Relaxed structures from a DFT study of the reaction Si2H6(g) + H* → SiH3* + SiH4(g) (exchange with a surface group; the molecule's Si atom gives one of its own H atoms to the leaving group, and takes the surface's) at a surface Si atom on H-covered Si(001)-2×1, strained by −3.0% in its plane

They can include metastable forms and reference structures, such as a clean host or a free molecule. Learned potentials proposed many of the starting structures, and made any amorphous part.

A slab (H48Si112), relaxed in r2SCAN+rVV10 with the first 64 atoms held:
160
Lattice="14.9135 0 0 0 14.9135 0 0 0 30" pbc="T T F"
H 1.864 0.753 6
H 5.593 0.753 6
H 9.321 0.753 6
H 13.049 0.753 6
H 1.864 2.975 6
H 5.593 2.975 6
H 9.321 2.975 6
H 13.049 2.975 6
H 1.864 4.482 6
H 5.593 4.482 6
H 9.321 4.482 6
H 13.049 4.482 6
H 1.864 6.704 6
H 5.593 6.704 6
H 9.321 6.704 6
H 13.049 6.704 6
H 1.864 8.21 6
H 5.593 8.21 6
H 9.321 8.21 6
H 13.049 8.21 6
H 1.864 10.432 6
H 5.593 10.432 6
H 9.321 10.432 6
H 13.049 10.432 6
H 1.864 11.938 6
H 5.593 11.938 6
H 9.321 11.938 6
H 13.049 11.938 6
H 1.864 14.16 6
H 5.593 14.16 6
H 9.321 14.16 6
H 13.049 14.16 6
Si 1.864 1.864 6.993
Si 5.593 1.864 6.993
Si 9.321 1.864 6.993
Si 13.049 1.864 6.993
Si 1.864 5.593 6.993
Si 5.593 5.593 6.993
Si 9.321 5.593 6.993
Si 13.049 5.593 6.993
Si 1.864 9.321 6.993
Si 5.593 9.321 6.993
Si 9.321 9.321 6.993
Si 13.049 9.321 6.993
Si 1.864 13.049 6.993
Si 5.593 13.049 6.993
Si 9.321 13.049 6.993
Si 13.049 13.049 6.993
Si 0 1.864 8.38
Si 3.728 1.864 8.38
Si 7.457 1.864 8.38
Si 11.185 1.864 8.38
Si 0 5.593 8.38
Si 3.728 5.593 8.38
Si 7.457 5.593 8.38
Si 11.185 5.593 8.38
Si 0 9.321 8.38
Si 3.728 9.321 8.38
Si 7.457 9.321 8.38
Si 11.185 9.321 8.38
Si 0 13.049 8.38
Si 3.728 13.049 8.38
Si 7.457 13.049 8.38
Si 11.185 13.049 8.38
Si 3.76 0 9.768
Si 7.425 0 9.768
Si 11.217 0 9.767
Si 14.882 0 9.768
Si 3.76 3.728 9.767
Si 7.425 3.728 9.768
Si 11.217 3.728 9.768
Si 14.882 3.729 9.768
Si 3.76 7.457 9.768
Si 7.425 7.457 9.768
Si 11.217 7.457 9.767
Si 14.882 7.457 9.767
Si 3.76 11.185 9.768
Si 7.425 11.185 9.768
Si 11.217 11.185 9.768
Si 14.882 11.185 9.768
Si 1.864 0 11.082
Si 9.321 0 11.082
Si 1.864 3.729 11.082
Si 9.321 3.728 11.082
Si 1.864 7.457 11.082
Si 9.321 7.457 11.082
Si 1.864 11.185 11.082
Si 9.321 11.185 11.082
Si 5.593 0 11.229
Si 13.049 0 11.229
Si 5.593 3.728 11.229
Si 13.049 3.728 11.229
Si 5.593 7.457 11.229
Si 13.049 7.457 11.229
Si 5.593 11.185 11.229
Si 13.049 11.185 11.229
Si 1.864 1.864 12.435
Si 9.321 1.864 12.436
Si 1.864 5.593 12.435
Si 9.321 5.593 12.435
Si 1.864 9.321 12.435
Si 9.321 9.321 12.435
Si 1.864 13.049 12.436
Si 9.321 13.049 12.435
Si 5.592 1.864 12.653
Si 13.049 1.864 12.652
Si 5.592 5.592 12.653
Si 13.049 5.593 12.652
Si 5.592 9.321 12.652
Si 13.049 9.321 12.652
Si 5.592 13.049 12.652
Si 13.049 13.049 12.652
Si 0.089 1.864 13.939
Si 3.639 1.864 13.939
Si 7.546 1.864 13.94
Si 11.096 1.864 13.939
Si 0.089 5.592 13.939
Si 3.639 5.592 13.939
Si 7.546 5.593 13.939
Si 11.096 5.593 13.939
Si 0.089 9.321 13.939
Si 3.639 9.321 13.939
Si 7.546 9.321 13.939
Si 11.095 9.321 13.939
Si 0.089 13.049 13.939
Si 3.639 13.049 13.939
Si 7.546 13.049 13.939
Si 11.096 13.049 13.939
Si 0.666 0 15.204
Si 3.062 0 15.204
Si 8.123 0 15.204
Si 10.519 0 15.204
Si 0.666 3.728 15.203
Si 3.061 3.728 15.204
Si 8.124 3.728 15.204
Si 10.519 3.728 15.203
Si 0.666 7.457 15.203
Si 3.062 7.457 15.204
Si 8.123 7.457 15.204
Si 10.518 7.457 15.204
Si 0.667 11.185 15.204
Si 3.062 11.185 15.204
Si 8.123 11.185 15.203
Si 10.518 11.185 15.204
H 0.087 0 16.579
H 3.64 0.001 16.579
H 7.545 -0.001 16.579
H 11.097 0.001 16.579
H 0.086 3.728 16.578
H 3.64 3.729 16.579
H 7.545 3.728 16.579
H 11.098 3.729 16.579
H 0.088 7.456 16.579
H 3.64 7.457 16.579
H 7.544 7.456 16.579
H 11.097 7.457 16.579
H 0.087 11.184 16.579
H 3.641 11.185 16.579
H 7.544 11.185 16.579
H 11.097 11.185 16.579

A slab (H54Si114), relaxed in r2SCAN+rVV10 with the first 64 atoms held:
168
Lattice="14.9135 0 0 0 14.9135 0 0 0 30" pbc="T T F"
H 1.864 0.753 6
H 5.593 0.753 6
H 9.321 0.753 6
H 13.049 0.753 6
H 1.864 2.975 6
H 5.593 2.975 6
H 9.321 2.975 6
H 13.049 2.975 6
H 1.864 4.482 6
H 5.593 4.482 6
H 9.321 4.482 6
H 13.049 4.482 6
H 1.864 6.704 6
H 5.593 6.704 6
H 9.321 6.704 6
H 13.049 6.704 6
H 1.864 8.21 6
H 5.593 8.21 6
H 9.321 8.21 6
H 13.049 8.21 6
H 1.864 10.432 6
H 5.593 10.432 6
H 9.321 10.432 6
H 13.049 10.432 6
H 1.864 11.938 6
H 5.593 11.938 6
H 9.321 11.938 6
H 13.049 11.938 6
H 1.864 14.16 6
H 5.593 14.16 6
H 9.321 14.16 6
H 13.049 14.16 6
Si 1.864 1.864 6.993
Si 5.593 1.864 6.993
Si 9.321 1.864 6.993
Si 13.049 1.864 6.993
Si 1.864 5.593 6.993
Si 5.593 5.593 6.993
Si 9.321 5.593 6.993
Si 13.049 5.593 6.993
Si 1.864 9.321 6.993
Si 5.593 9.321 6.993
Si 9.321 9.321 6.993
Si 13.049 9.321 6.993
Si 1.864 13.049 6.993
Si 5.593 13.049 6.993
Si 9.321 13.049 6.993
Si 13.049 13.049 6.993
Si 0 1.864 8.38
Si 3.728 1.864 8.38
Si 7.457 1.864 8.38
Si 11.185 1.864 8.38
Si 0 5.593 8.38
Si 3.728 5.593 8.38
Si 7.457 5.593 8.38
Si 11.185 5.593 8.38
Si 0 9.321 8.38
Si 3.728 9.321 8.38
Si 7.457 9.321 8.38
Si 11.185 9.321 8.38
Si 0 13.049 8.38
Si 3.728 13.049 8.38
Si 7.457 13.049 8.38
Si 11.185 13.049 8.38
Si 3.761 0 9.768
Si 7.424 0 9.768
Si 11.216 0 9.766
Si 14.883 0 9.766
Si 3.763 3.729 9.769
Si 7.422 3.729 9.769
Si 11.214 3.727 9.765
Si 14.885 3.728 9.765
Si 3.762 7.457 9.77
Si 7.423 7.457 9.77
Si 11.214 7.457 9.767
Si 14.885 7.457 9.767
Si 3.763 11.184 9.769
Si 7.422 11.185 9.769
Si 11.214 11.186 9.765
Si 14.885 11.186 9.765
Si 1.864 0 11.081
Si 9.321 0 11.081
Si 1.866 3.728 11.082
Si 9.319 3.728 11.082
Si 1.866 7.457 11.086
Si 9.319 7.457 11.086
Si 1.866 11.185 11.082
Si 9.319 11.185 11.082
Si 5.593 0 11.232
Si 13.049 0 11.225
Si 5.592 3.733 11.238
Si 13.049 3.722 11.218
Si 5.593 7.457 11.238
Si 13.049 7.457 11.222
Si 5.593 11.18 11.238
Si 13.049 11.192 11.218
Si 1.864 1.864 12.435
Si 9.321 1.864 12.435
Si 1.867 5.59 12.438
Si 9.318 5.591 12.438
Si 1.867 9.323 12.438
Si 9.318 9.323 12.438
Si 1.864 13.05 12.434
Si 9.321 13.05 12.435
Si 13.049 1.862 12.648
Si 13.049 5.584 12.633
Si 13.049 9.329 12.633
Si 13.049 13.051 12.648
Si 5.592 1.865 12.657
Si 5.593 5.597 12.67
Si 5.593 9.316 12.67
Si 5.593 13.048 12.657
Si 0.087 1.862 13.936
Si 3.636 1.864 13.941
Si 7.549 1.864 13.941
Si 11.098 1.863 13.936
Si 0.079 5.583 13.925
Si 11.106 5.584 13.925
Si 0.079 9.33 13.925
Si 11.106 9.33 13.925
Si 3.636 13.049 13.941
Si 7.549 13.049 13.941
Si 0.087 13.051 13.936
Si 11.098 13.051 13.936
Si 3.633 5.591 13.956
Si 7.552 5.591 13.956
Si 3.633 9.323 13.956
Si 7.552 9.322 13.957
Si 0.663 0 15.202
Si 3.059 0 15.204
Si 8.127 0 15.204
Si 10.522 0 15.202
Si 0.656 3.727 15.201
Si 3.051 3.723 15.211
Si 8.134 3.723 15.211
Si 10.529 3.727 15.201
Si 0.62 7.457 15.183
Si 3.005 7.457 15.195
Si 8.18 7.457 15.195
Si 10.565 7.457 15.183
Si 0.656 11.186 15.201
Si 3.051 11.191 15.211
Si 8.135 11.191 15.211
Si 10.529 11.187 15.201
H 0.082 -0.001 16.577
H 3.636 0 16.58
H 7.549 0 16.58
H 11.103 0 16.577
H 0.072 3.729 16.574
H 3.619 3.709 16.59
H 7.566 3.708 16.59
H 11.114 3.73 16.574
H 5.594 5.753 16.634
H 0.046 7.456 16.56
H 3.505 7.456 16.601
H 7.68 7.456 16.602
H 11.14 7.457 16.56
H 5.594 9.16 16.626
H 0.071 11.184 16.574
H 3.619 11.205 16.59
H 7.567 11.204 16.59
H 11.114 11.185 16.574
Si 5.589 6.286 18.023
Si 5.59 8.634 18.017
H 4.38 5.763 18.712
H 6.792 5.762 18.721
H 4.382 9.161 18.705
H 6.794 9.161 18.712

A slab (H54Si114), relaxed in r2SCAN+rVV10 with the first 64 atoms held:
168
Lattice="14.9135 0 0 0 14.9135 0 0 0 30" pbc="T T F"
H 1.864 0.753 6
H 5.593 0.753 6
H 9.321 0.753 6
H 13.049 0.753 6
H 1.864 2.975 6
H 5.593 2.975 6
H 9.321 2.975 6
H 13.049 2.975 6
H 1.864 4.482 6
H 5.593 4.482 6
H 9.321 4.482 6
H 13.049 4.482 6
H 1.864 6.704 6
H 5.593 6.704 6
H 9.321 6.704 6
H 13.049 6.704 6
H 1.864 8.21 6
H 5.593 8.21 6
H 9.321 8.21 6
H 13.049 8.21 6
H 1.864 10.432 6
H 5.593 10.432 6
H 9.321 10.432 6
H 13.049 10.432 6
H 1.864 11.938 6
H 5.593 11.938 6
H 9.321 11.938 6
H 13.049 11.938 6
H 1.864 14.16 6
H 5.593 14.16 6
H 9.321 14.16 6
H 13.049 14.16 6
Si 1.864 1.864 6.993
Si 5.593 1.864 6.993
Si 9.321 1.864 6.993
Si 13.049 1.864 6.993
Si 1.864 5.593 6.993
Si 5.593 5.593 6.993
Si 9.321 5.593 6.993
Si 13.049 5.593 6.993
Si 1.864 9.321 6.993
Si 5.593 9.321 6.993
Si 9.321 9.321 6.993
Si 13.049 9.321 6.993
Si 1.864 13.049 6.993
Si 5.593 13.049 6.993
Si 9.321 13.049 6.993
Si 13.049 13.049 6.993
Si 0 1.864 8.38
Si 3.728 1.864 8.38
Si 7.457 1.864 8.38
Si 11.185 1.864 8.38
Si 0 5.593 8.38
Si 3.728 5.593 8.38
Si 7.457 5.593 8.38
Si 11.185 5.593 8.38
Si 0 9.321 8.38
Si 3.728 9.321 8.38
Si 7.457 9.321 8.38
Si 11.185 9.321 8.38
Si 0 13.049 8.38
Si 3.728 13.049 8.38
Si 7.457 13.049 8.38
Si 11.185 13.049 8.38
Si 3.76 0 9.768
Si 7.425 0 9.767
Si 11.217 0 9.767
Si 14.882 0 9.768
Si 3.76 3.728 9.768
Si 7.424 3.728 9.767
Si 11.217 3.728 9.767
Si 14.882 3.728 9.767
Si 3.76 7.457 9.768
Si 7.426 7.457 9.768
Si 11.216 7.457 9.768
Si 14.882 7.457 9.768
Si 3.76 11.185 9.768
Si 7.425 11.185 9.767
Si 11.217 11.185 9.767
Si 14.882 11.185 9.768
Si 1.864 0 11.082
Si 9.321 0 11.081
Si 1.864 3.728 11.082
Si 9.321 3.727 11.08
Si 1.864 7.457 11.082
Si 9.321 7.458 11.084
Si 1.864 11.185 11.082
Si 9.321 11.186 11.081
Si 5.592 0 11.229
Si 13.05 0 11.229
Si 5.592 3.728 11.229
Si 13.05 3.728 11.228
Si 5.593 7.457 11.23
Si 13.049 7.457 11.23
Si 5.592 11.185 11.229
Si 13.05 11.185 11.229
Si 1.864 1.864 12.436
Si 9.321 1.864 12.434
Si 1.864 5.593 12.436
Si 9.321 5.59 12.433
Si 1.864 9.321 12.436
Si 9.321 9.324 12.437
Si 1.864 13.049 12.436
Si 9.321 13.05 12.433
Si 5.593 1.864 12.653
Si 13.049 1.864 12.653
Si 5.592 5.592 12.652
Si 13.05 5.592 12.652
Si 5.593 9.322 12.654
Si 13.049 9.321 12.654
Si 5.592 13.05 12.652
Si 13.049 13.05 12.652
Si 0.09 1.864 13.94
Si 3.639 1.864 13.94
Si 7.547 1.865 13.938
Si 11.095 1.865 13.939
Si 0.09 5.593 13.94
Si 3.639 5.593 13.94
Si 7.547 5.589 13.937
Si 11.095 5.589 13.937
Si 0.09 9.321 13.94
Si 3.639 9.321 13.94
Si 7.547 9.325 13.942
Si 11.095 9.325 13.941
Si 0.089 13.049 13.94
Si 3.639 13.049 13.94
Si 7.547 13.049 13.937
Si 11.095 13.049 13.937
Si 0.667 0 15.204
Si 3.062 0 15.204
Si 8.123 0 15.202
Si 10.519 0 15.202
Si 0.667 3.728 15.205
Si 3.062 3.728 15.204
Si 8.124 3.727 15.206
Si 10.519 3.727 15.207
Si 0.667 7.457 15.205
Si 3.063 7.457 15.205
Si 8.123 7.455 15.198
Si 10.52 7.455 15.197
Si 0.667 11.185 15.204
Si 3.062 11.185 15.205
Si 8.123 11.189 15.209
Si 10.519 11.189 15.208
H 0.088 0 16.58
H 3.641 0 16.579
H 7.544 -0.001 16.577
H 11.098 -0.001 16.578
H 0.087 3.729 16.58
H 3.641 3.729 16.579
H 7.538 3.722 16.579
H 11.105 3.725 16.579
H 7.525 7.449 16.565
H 0.088 7.456 16.58
H 3.643 7.457 16.58
H 11.122 7.452 16.562
H 0.088 11.185 16.58
H 3.642 11.186 16.58
H 7.535 11.199 16.58
H 11.106 11.2 16.58
H 9.402 9.321 17.738
H 9.268 5.662 17.857
Si 8.974 8.64 18.988
Si 9.719 6.424 19.051
H 11.202 6.372 19.113
H 7.493 8.698 19.072
H 9.542 9.385 20.142
H 9.173 5.756 20.262

A slab (H54Si114), relaxed in r2SCAN+rVV10 with the first 64 atoms held:
168
Lattice="14.9135 0 0 0 14.9135 0 0 0 30" pbc="T T F"
H 1.864 0.753 6
H 5.593 0.753 6
H 9.321 0.753 6
H 13.049 0.753 6
H 1.864 2.975 6
H 5.593 2.975 6
H 9.321 2.975 6
H 13.049 2.975 6
H 1.864 4.482 6
H 5.593 4.482 6
H 9.321 4.482 6
H 13.049 4.482 6
H 1.864 6.704 6
H 5.593 6.704 6
H 9.321 6.704 6
H 13.049 6.704 6
H 1.864 8.21 6
H 5.593 8.21 6
H 9.321 8.21 6
H 13.049 8.21 6
H 1.864 10.432 6
H 5.593 10.432 6
H 9.321 10.432 6
H 13.049 10.432 6
H 1.864 11.938 6
H 5.593 11.938 6
H 9.321 11.938 6
H 13.049 11.938 6
H 1.864 14.16 6
H 5.593 14.16 6
H 9.321 14.16 6
H 13.049 14.16 6
Si 1.864 1.864 6.993
Si 5.593 1.864 6.993
Si 9.321 1.864 6.993
Si 13.049 1.864 6.993
Si 1.864 5.593 6.993
Si 5.593 5.593 6.993
Si 9.321 5.593 6.993
Si 13.049 5.593 6.993
Si 1.864 9.321 6.993
Si 5.593 9.321 6.993
Si 9.321 9.321 6.993
Si 13.049 9.321 6.993
Si 1.864 13.049 6.993
Si 5.593 13.049 6.993
Si 9.321 13.049 6.993
Si 13.049 13.049 6.993
Si 0 1.864 8.38
Si 3.728 1.864 8.38
Si 7.457 1.864 8.38
Si 11.185 1.864 8.38
Si 0 5.593 8.38
Si 3.728 5.593 8.38
Si 7.457 5.593 8.38
Si 11.185 5.593 8.38
Si 0 9.321 8.38
Si 3.728 9.321 8.38
Si 7.457 9.321 8.38
Si 11.185 9.321 8.38
Si 0 13.049 8.38
Si 3.728 13.049 8.38
Si 7.457 13.049 8.38
Si 11.185 13.049 8.38
Si 3.759 0 9.767
Si 7.424 0 9.767
Si 11.217 0 9.767
Si 14.882 0 9.767
Si 3.76 3.728 9.768
Si 7.425 3.728 9.768
Si 11.216 3.728 9.768
Si 14.881 3.728 9.768
Si 3.76 7.457 9.767
Si 7.424 7.457 9.767
Si 11.217 7.457 9.767
Si 14.882 7.457 9.768
Si 3.76 11.185 9.768
Si 7.425 11.185 9.768
Si 11.217 11.185 9.768
Si 14.882 11.185 9.768
Si 1.864 0 11.083
Si 9.321 -0.001 11.08
Si 1.864 3.728 11.082
Si 9.321 3.729 11.085
Si 1.864 7.457 11.082
Si 9.32 7.458 11.081
Si 1.864 11.185 11.082
Si 9.321 11.185 11.082
Si 5.592 0 11.228
Si 13.05 -0.001 11.229
Si 5.593 3.729 11.23
Si 13.048 3.729 11.23
Si 5.592 7.457 11.229
Si 13.049 7.457 11.229
Si 5.592 11.185 11.229
Si 13.049 11.185 11.23
Si 1.864 1.864 12.436
Si 9.321 1.862 12.435
Si 1.864 5.592 12.436
Si 9.32 5.596 12.435
Si 1.864 9.321 12.436
Si 9.321 9.322 12.435
Si 1.864 13.049 12.435
Si 9.321 13.05 12.435
Si 5.591 1.863 12.652
Si 13.05 1.863 12.653
Si 5.592 5.593 12.653
Si 13.048 5.593 12.654
Si 5.592 9.321 12.652
Si 13.05 9.321 12.653
Si 5.592 13.05 12.653
Si 13.048 13.05 12.653
Si 0.089 1.864 13.94
Si 3.639 1.864 13.941
Si 7.546 1.861 13.937
Si 11.095 1.86 13.94
Si 0.089 5.593 13.94
Si 3.639 5.592 13.939
Si 7.546 5.597 13.94
Si 11.093 5.598 13.94
Si 0.09 9.321 13.94
Si 3.639 9.321 13.94
Si 7.546 9.32 13.939
Si 11.095 9.322 13.939
Si 0.089 13.049 13.939
Si 3.638 13.049 13.939
Si 7.546 13.05 13.939
Si 11.094 13.052 13.94
Si 0.666 -0.001 15.204
Si 3.061 -0.001 15.204
Si 8.121 0 15.208
Si 10.516 0 15.211
Si 0.666 3.728 15.205
Si 3.062 3.729 15.205
Si 8.118 3.727 15.197
Si 10.517 3.729 15.196
Si 0.668 7.457 15.205
Si 3.063 7.456 15.205
Si 8.122 7.459 15.21
Si 10.518 7.46 15.209
Si 0.667 11.185 15.204
Si 3.062 11.186 15.204
Si 8.123 11.185 15.203
Si 10.518 11.186 15.203
H 0.086 -0.001 16.579
H 3.64 -0.001 16.58
H 0.087 3.728 16.581
H 3.641 3.73 16.58
H 7.517 3.722 16.563
H 11.119 3.732 16.562
H 0.089 7.456 16.58
H 3.645 7.453 16.579
H 7.534 7.465 16.581
H 11.105 7.467 16.581
H 0.087 11.185 16.579
H 3.641 11.187 16.579
H 7.545 11.186 16.579
H 11.097 11.187 16.579
H 7.532 14.909 16.579
H 11.102 14.909 16.584
H 9.396 5.547 17.747
H 9.186 1.883 17.884
Si 9.732 2.64 19.039
H 11.214 2.562 18.997
Si 9.022 4.869 19.015
H 7.546 4.945 19.171
H 9.657 5.603 20.14
H 9.261 1.991 20.291

A slab (H50Si113), relaxed in r2SCAN+rVV10 with the first 64 atoms held:
163
Lattice="14.9135 0 0 0 14.9135 0 0 0 30" pbc="T T F"
H 1.864 0.753 6
H 5.593 0.753 6
H 9.321 0.753 6
H 13.049 0.753 6
H 1.864 2.975 6
H 5.593 2.975 6
H 9.321 2.975 6
H 13.049 2.975 6
H 1.864 4.482 6
H 5.593 4.482 6
H 9.321 4.482 6
H 13.049 4.482 6
H 1.864 6.704 6
H 5.593 6.704 6
H 9.321 6.704 6
H 13.049 6.704 6
H 1.864 8.21 6
H 5.593 8.21 6
H 9.321 8.21 6
H 13.049 8.21 6
H 1.864 10.432 6
H 5.593 10.432 6
H 9.321 10.432 6
H 13.049 10.432 6
H 1.864 11.938 6
H 5.593 11.938 6
H 9.321 11.938 6
H 13.049 11.938 6
H 1.864 14.16 6
H 5.593 14.16 6
H 9.321 14.16 6
H 13.049 14.16 6
Si 1.864 1.864 6.993
Si 5.593 1.864 6.993
Si 9.321 1.864 6.993
Si 13.049 1.864 6.993
Si 1.864 5.593 6.993
Si 5.593 5.593 6.993
Si 9.321 5.593 6.993
Si 13.049 5.593 6.993
Si 1.864 9.321 6.993
Si 5.593 9.321 6.993
Si 9.321 9.321 6.993
Si 13.049 9.321 6.993
Si 1.864 13.049 6.993
Si 5.593 13.049 6.993
Si 9.321 13.049 6.993
Si 13.049 13.049 6.993
Si 0 1.864 8.38
Si 3.728 1.864 8.38
Si 7.457 1.864 8.38
Si 11.185 1.864 8.38
Si 0 5.593 8.38
Si 3.728 5.593 8.38
Si 7.457 5.593 8.38
Si 11.185 5.593 8.38
Si 0 9.321 8.38
Si 3.728 9.321 8.38
Si 7.457 9.321 8.38
Si 11.185 9.321 8.38
Si 0 13.049 8.38
Si 3.728 13.049 8.38
Si 7.457 13.049 8.38
Si 11.185 13.049 8.38
Si 3.76 0 9.767
Si 7.424 0 9.768
Si 11.216 0 9.768
Si 14.882 0 9.768
Si 3.761 3.729 9.767
Si 7.425 3.728 9.768
Si 11.215 3.729 9.768
Si 14.881 3.729 9.768
Si 3.76 7.456 9.768
Si 7.424 7.456 9.768
Si 11.218 7.457 9.767
Si 14.883 7.458 9.768
Si 3.762 11.185 9.768
Si 7.425 11.185 9.768
Si 11.219 11.186 9.766
Si 14.883 11.185 9.768
Si 1.865 -0.001 11.082
Si 9.321 0.001 11.082
Si 1.864 3.729 11.082
Si 9.32 3.728 11.082
Si 1.865 7.457 11.082
Si 9.322 7.456 11.079
Si 1.865 11.185 11.083
Si 9.324 11.189 11.078
Si 5.592 0 11.23
Si 13.049 0 11.228
Si 5.593 3.728 11.229
Si 13.048 3.729 11.229
Si 5.591 7.455 11.23
Si 13.049 7.456 11.229
Si 5.593 11.185 11.23
Si 13.049 11.186 11.229
Si 1.864 1.864 12.434
Si 9.32 1.865 12.436
Si 1.862 5.593 12.435
Si 9.318 5.594 12.434
Si 1.866 9.32 12.437
Si 9.326 9.323 12.425
Si 1.865 13.048 12.436
Si 9.322 13.05 12.436
Si 5.591 1.864 12.653
Si 13.049 1.864 12.652
Si 5.592 5.591 12.654
Si 13.045 5.592 12.653
Si 5.592 9.319 12.653
Si 13.049 9.321 12.652
Si 5.592 13.049 12.653
Si 13.05 13.05 12.652
Si 0.088 1.863 13.937
Si 3.637 1.864 13.939
Si 7.545 1.864 13.939
Si 11.094 1.864 13.94
Si 0.086 5.591 13.938
Si 3.636 5.592 13.939
Si 7.545 5.598 13.94
Si 11.091 5.593 13.94
Si 0.088 9.322 13.936
Si 3.641 9.318 13.944
Si 7.554 9.319 13.924
Si 11.092 9.32 13.937
Si 0.091 13.049 13.939
Si 3.639 13.047 13.94
Si 7.546 13.049 13.94
Si 11.096 13.048 13.938
Si 0.666 0 15.204
Si 3.061 -0.001 15.203
Si 8.123 0 15.204
Si 10.519 0 15.204
Si 0.664 3.728 15.203
Si 3.059 3.728 15.205
Si 8.121 3.73 15.202
Si 10.517 3.728 15.203
Si 0.66 7.456 15.2
Si 3.054 7.454 15.206
Si 8.107 7.464 15.217
Si 10.505 7.458 15.202
Si 0.668 11.184 15.204
Si 3.063 11.183 15.207
Si 8.123 11.182 15.198
Si 10.518 11.183 15.203
H 0.088 0.001 16.579
H 3.64 -0.001 16.579
H 7.544 -0.001 16.579
H 11.098 0.004 16.578
H 0.085 3.728 16.579
H 3.64 3.731 16.58
H 7.545 3.721 16.578
H 11.094 3.73 16.58
H 3.623 7.446 16.585
H 0.083 7.455 16.576
H 11.082 7.457 16.579
H 0.089 11.184 16.579
H 3.643 11.187 16.582
H 7.542 11.175 16.573
H 11.094 11.18 16.579
Si 7.115 7.555 17.34
H 6.021 8.561 17.33
H 6.542 6.234 17.709
H 8.109 7.95 18.371
